Relaxed structures: F-43m GaN(110) on F-43m AlP(110)

3 cells of GaN(110) on 2 of AlP(110), with [1-1-2] along [001]; the film is strained by −0.8% and −0.8% in the plane and +0.5% along its normal. The learned potential PET-MAD placed the film on the substrate, for up to three pairs of terminations. DFT then relaxed up to 6 Å on each side of the interface, with the rest of the substrate held and the rest of the film rigid, and the same atoms of each slab alone.

The strained slab of F-43m GaN(110) alone (36 Ga and 36 N atoms), relaxed in r2SCAN+rVV10:
72
Lattice="0 5.4636 0 -7.7267 0 0 0 0 30.72" pbc="T T F"
N -0.102 0.081 6.555
N -5.253 1.903 6.555
N -2.678 3.724 6.555
Ga -7.066 1.735 6.784
Ga -4.491 3.556 6.784
Ga -1.915 5.377 6.784
Ga -4.608 0.99 8.135
Ga -2.032 2.811 8.135
Ga -7.183 4.632 8.135
N -2.683 1 8.174
N -0.108 2.822 8.174
N -5.259 4.643 8.174
Ga -2.035 0.083 9.789
N -0.098 0.077 9.77
Ga -7.186 1.904 9.789
N -5.25 1.898 9.769
Ga -4.611 3.725 9.789
N -2.674 3.719 9.769
Ga -4.615 1 11.363
N -2.679 0.994 11.369
Ga -2.039 2.821 11.363
N -0.103 2.815 11.369
Ga -7.19 4.642 11.363
N -5.254 4.636 11.369
Ga -2.038 0.088 12.96
N -0.101 0.08 12.96
Ga -7.189 1.909 12.96
N -5.252 1.902 12.96
Ga -4.614 3.731 12.96
N -2.677 3.723 12.96
Ga -4.614 0.999 14.558
N -2.677 0.991 14.558
Ga -2.038 2.82 14.558
N -0.101 2.812 14.558
Ga -7.189 4.641 14.558
N -5.252 4.633 14.558
Ga -2.038 0.088 16.157
N -0.101 0.08 16.157
Ga -7.189 1.909 16.157
N -5.252 1.902 16.157
Ga -4.614 3.731 16.157
N -2.677 3.723 16.157
Ga -4.614 0.999 17.755
N -2.677 0.991 17.755
Ga -2.038 2.82 17.755
N -0.101 2.812 17.755
Ga -7.189 4.641 17.755
N -5.252 4.633 17.755
Ga -2.038 0.088 19.354
N -0.101 0.08 19.353
Ga -7.189 1.909 19.354
N -5.252 1.902 19.353
Ga -4.614 3.731 19.354
N -2.677 3.723 19.353
Ga -4.607 0.991 20.927
Ga -2.032 2.812 20.927
Ga -7.183 4.634 20.927
N -2.671 0.984 20.954
N -0.095 2.805 20.954
N -5.246 4.626 20.954
N -0.104 0.087 22.543
N -5.255 1.909 22.543
N -2.679 3.73 22.543
Ga -2.028 0.077 22.584
Ga -7.179 1.899 22.584
Ga -4.603 3.72 22.584
Ga -4.485 0.825 23.928
Ga -1.909 2.647 23.928
Ga -7.06 4.468 23.928
N -2.673 0.995 24.162
N -0.098 2.816 24.162
N -5.249 4.637 24.162
